Relaxed surfaces of NbS3 (P21/m)

Miller indices refer to the conventional cell with roughly a = 5.0 Å, b = 10.2 Å, c = 9.1 Å, beta = 97.3°. A slab's termination, or an adsorbate's site, needn't be the most stable one. Unless it was free, the lattice is the bulk crystal's, which may come from another functional.

A (10-2) slab (24 Nb and 72 S atoms), relaxed in r2SCAN+rVV10 with the first 36 atoms held:
96
Lattice="10.0681 0 0 0 12.5062 0 0 0 29.3099" pbc="T T F"
S 7.551 11.586 12.406
S 0.793 11.606 12.572
S 4.241 11.606 12.572
Nb 2.517 0.892 12.728
Nb 5.974 0.981 12.81
Nb 9.128 0.981 12.81
Nb 0.94 4.679 12.967
Nb 4.094 4.679 12.967
Nb 7.551 4.768 13.049
S 5.827 6.56 13.205
S 9.275 6.56 13.205
S 2.517 6.58 13.372
S 0.892 2.284 14.072
S 4.142 2.284 14.072
S 7.551 2.359 14.14
S 7.551 9.52 14.455
S 0.797 9.754 14.469
S 4.237 9.754 14.469
S 5.831 4.989 14.841
S 9.271 4.989 14.841
S 2.517 5.222 14.855
S 2.517 12.384 15.17
S 5.927 12.459 15.238
S 9.176 12.459 15.238
S 7.551 8.163 15.938
S 0.793 8.183 16.105
S 4.241 8.183 16.105
Nb 2.517 9.975 16.261
Nb 5.974 10.064 16.343
Nb 9.128 10.064 16.343
Nb 0.94 1.255 16.5
Nb 4.094 1.255 16.5
Nb 7.551 1.345 16.581
S 5.827 3.137 16.738
S 9.275 3.137 16.738
S 2.517 3.157 16.904
S 0.84 4.178 7.365
S 4.194 4.178 7.365
S 7.551 4.16 7.481
S 5.892 6.779 8.193
S 9.211 6.779 8.193
S 2.517 6.955 8.275
S 0.861 2.621 8.671
S 4.173 2.621 8.671
S 7.551 2.665 8.843
S 5.888 9.844 8.815
S 9.214 9.844 8.815
Nb 2.517 4.486 9.224
Nb 5.778 4.471 9.293
Nb 9.324 4.471 9.293
Nb 0.646 8.159 9.537
Nb 4.388 8.159 9.537
S 2.517 9.959 9.451
Nb 7.551 8.14 9.563
S 7.551 5.681 10.602
S 0.884 5.751 10.641
S 4.15 5.751 10.641
S 7.551 0.451 10.922
S 0.786 0.468 10.982
S 4.248 0.468 10.982
S 2.517 8.852 11.171
S 5.897 8.292 11.455
S 9.205 8.292 11.455
S 2.517 3.284 11.601
S 5.889 3.351 11.697
S 9.213 3.351 11.697
S 0.855 11.392 17.613
S 4.179 11.392 17.613
S 7.551 11.459 17.709
S 0.863 6.451 17.855
S 4.171 6.451 17.855
S 7.551 5.891 18.138
S 5.82 1.769 18.328
S 9.282 1.769 18.328
S 2.517 1.785 18.388
S 5.918 8.992 18.669
S 9.184 8.992 18.669
S 2.517 9.062 18.708
Nb 2.517 6.603 19.747
Nb 5.68 6.584 19.773
Nb 9.422 6.584 19.773
S 7.551 4.784 19.859
Nb 0.744 10.272 20.017
Nb 4.29 10.272 20.017
Nb 7.551 10.257 20.086
S 0.854 4.899 20.495
S 4.18 4.899 20.495
S 2.517 12.078 20.467
S 5.895 12.122 20.639
S 9.207 12.122 20.639
S 7.551 7.788 21.035
S 0.858 7.964 21.117
S 4.177 7.964 21.117
S 2.517 10.583 21.829
S 5.874 10.565 21.945
S 9.229 10.565 21.945

A (10-2) slab (24 Nb and 72 S atoms), relaxed in r2SCAN+rVV10 with the first 60 atoms held:
96
Lattice="10.0681 0 0 0 12.5062 0 0 0 32.8425" pbc="T T F"
S 7.551 11.586 12.406
S 0.793 11.606 12.572
S 4.241 11.606 12.572
Nb 2.517 0.892 12.728
Nb 5.974 0.981 12.81
Nb 9.128 0.981 12.81
Nb 0.94 4.679 12.967
Nb 4.094 4.679 12.967
Nb 7.551 4.768 13.049
S 5.827 6.56 13.205
S 9.275 6.56 13.205
S 2.517 6.58 13.372
S 0.892 2.284 14.072
S 4.142 2.284 14.072
S 7.551 2.359 14.14
S 7.551 9.52 14.455
S 0.797 9.754 14.469
S 4.237 9.754 14.469
S 5.831 4.989 14.841
S 9.271 4.989 14.841
S 2.517 5.222 14.855
S 2.517 12.384 15.17
S 5.927 12.459 15.238
S 9.176 12.459 15.238
S 7.551 8.163 15.938
S 0.793 8.183 16.105
S 4.241 8.183 16.105
Nb 2.517 9.975 16.261
Nb 5.974 10.064 16.343
Nb 9.128 10.064 16.343
Nb 0.94 1.255 16.5
Nb 4.094 1.255 16.5
Nb 7.551 1.345 16.581
S 5.827 3.137 16.738
S 9.275 3.137 16.738
S 2.517 3.157 16.904
S 0.892 11.367 17.604
S 4.142 11.367 17.604
S 7.551 11.442 17.673
S 7.551 6.097 17.988
S 0.797 6.33 18.002
S 4.237 6.33 18.002
S 5.831 1.566 18.373
S 9.271 1.566 18.373
S 2.517 1.799 18.387
S 2.517 8.961 18.702
S 5.927 9.036 18.771
S 9.176 9.036 18.771
S 7.551 4.74 19.471
S 0.793 4.76 19.638
S 4.241 4.76 19.638
Nb 2.517 6.552 19.794
Nb 5.974 6.641 19.876
Nb 9.128 6.641 19.876
Nb 0.94 10.338 20.032
Nb 4.094 10.338 20.032
Nb 7.551 10.428 20.114
S 5.827 12.22 20.27
S 9.275 12.22 20.27
S 2.517 12.24 20.437
S 7.551 4.565 7.486
S 0.815 5.461 7.704
S 4.219 5.461 7.704
S 7.551 2.848 8.607
S 0.847 2.661 9.097
S 4.187 2.661 9.097
Nb 2.517 4.519 9.225
Nb 5.701 4.495 9.283
Nb 9.401 4.495 9.283
S 7.551 5.713 10.546
S 0.901 5.789 10.689
S 4.133 5.789 10.689
S 7.551 0.476 10.929
S 0.796 0.559 10.966
S 4.238 0.559 10.966
S 2.517 3.303 11.665
S 5.911 3.36 11.729
S 9.191 3.36 11.729
S 0.877 7.959 21.113
S 4.157 7.959 21.113
S 7.551 8.017 21.178
S 2.517 10.844 21.913
S 5.83 10.761 21.877
S 9.272 10.761 21.877
S 5.936 5.531 22.153
S 9.167 5.531 22.153
S 2.517 5.607 22.296
Nb 0.667 6.825 23.559
Nb 4.367 6.825 23.559
Nb 7.551 6.801 23.617
S 5.881 8.659 23.746
S 9.221 8.659 23.746
S 2.517 8.472 24.236
S 5.849 5.859 25.139
S 9.253 5.859 25.139
S 2.517 6.754 25.356

A (001) slab (12 Nb and 36 S atoms), relaxed in r2SCAN+rVV10:
48
Lattice="4.9191 0 0 0 10.0681 0 0 0 29.934" pbc="T T F"
S 0.411 0.801 7.538
S 3.194 0.801 7.536
S 0.411 4.233 7.538
S 3.194 4.234 7.536
S 0.362 7.551 7.45
S 3.24 7.551 7.453
Nb 4.261 2.517 9.023
Nb 4.262 5.962 9.108
Nb 4.262 9.14 9.108
S 1.801 2.517 9.952
S 1.803 5.915 10.048
S 1.803 9.187 10.048
S 4.261 0.887 10.924
S 4.261 4.147 10.924
S 4.263 7.551 11.006
Nb 1.802 0.939 11.879
Nb 1.802 4.095 11.879
Nb 1.805 7.551 11.994
S 0.651 5.834 13.375
S 2.962 5.831 13.365
S 0.651 9.268 13.375
S 2.962 9.271 13.365
S 2.836 2.517 13.525
S 0.825 2.517 13.584
S 2.083 7.551 16.409
S 4.094 7.551 16.35
S 1.958 0.797 16.569
S 4.268 0.8 16.559
S 1.958 4.237 16.569
S 4.268 4.234 16.559
Nb 3.115 2.517 17.94
Nb 3.117 5.973 18.055
Nb 3.117 9.129 18.055
S 0.656 2.517 18.928
S 0.658 5.921 19.01
S 0.658 9.181 19.01
S 3.116 0.881 19.886
S 3.116 4.153 19.886
S 3.118 7.551 19.982
Nb 0.657 0.928 20.826
Nb 0.657 4.106 20.826
Nb 0.658 7.551 20.911
S 1.725 5.835 22.398
S 4.508 5.835 22.396
S 1.725 9.268 22.398
S 4.508 9.267 22.396
S 1.679 2.517 22.481
S 4.557 2.517 22.484

A (100) slab (18 Nb and 54 S atoms), relaxed in r2SCAN+rVV10 with the first 30 atoms held:
72
Lattice="9.0527 0 0 0 10.0681 0 0 0 29.9673" pbc="T T F"
S 1.331 5.827 12.27
S 1.331 9.275 12.27
S 1.188 2.517 12.359
S 7.248 7.551 12.728
S 7.105 0.793 12.817
S 7.105 4.241 12.817
Nb 2.693 0.94 13.59
Nb 2.693 4.094 13.59
Nb 2.573 7.551 13.571
S 4.592 2.517 13.833
S 4.491 5.927 13.818
S 4.491 9.176 13.818
S 0.879 2.517 14.346
S 1.036 5.831 14.519
S 1.036 9.271 14.519
S 6.783 0.797 15.449
S 6.783 4.237 15.449
S 6.94 7.551 15.622
S 3.328 0.892 16.15
S 3.328 4.142 16.15
S 3.228 7.551 16.134
Nb 5.246 2.517 16.396
Nb 5.126 5.974 16.377
Nb 5.126 9.128 16.377
S 0.571 2.517 17.239
S 0.714 5.827 17.15
S 0.714 9.275 17.15
S 6.631 7.551 17.609
S 6.488 0.793 17.697
S 6.488 4.241 17.697
S 2.928 5.863 6.997
S 2.928 9.24 6.997
S 2.318 2.517 7.267
Nb 3.338 0.689 8.768
Nb 3.338 4.345 8.768
Nb 3.283 7.551 8.766
S 5.093 2.517 8.969
S 5.215 5.93 9.043
S 5.215 9.173 9.043
S 1.572 2.517 9.173
S 1.711 5.878 9.794
S 1.711 9.225 9.794
S 7.412 0.822 10.75
S 7.412 4.212 10.75
S 7.477 7.551 10.716
S 3.905 0.869 11.325
S 3.905 4.165 11.325
S 3.859 7.551 11.331
Nb 5.75 2.517 11.542
Nb 5.721 5.95 11.54
Nb 5.721 9.152 11.54
Nb 2.098 0.916 18.427
Nb 2.098 4.118 18.427
Nb 2.069 7.551 18.425
S 3.96 2.517 18.637
S 3.914 5.903 18.642
S 3.914 9.199 18.642
S 0.407 5.856 19.217
S 0.407 9.247 19.217
S 0.342 2.517 19.251
S 6.108 0.844 20.173
S 6.108 4.19 20.173
S 6.247 7.551 20.795
S 2.605 0.895 20.924
S 2.605 4.139 20.924
S 2.726 7.551 20.999
Nb 4.536 2.517 21.201
Nb 4.481 5.723 21.199
Nb 4.481 9.379 21.199
S 5.501 7.551 22.7
S 4.891 0.829 22.97
S 4.891 4.206 22.97
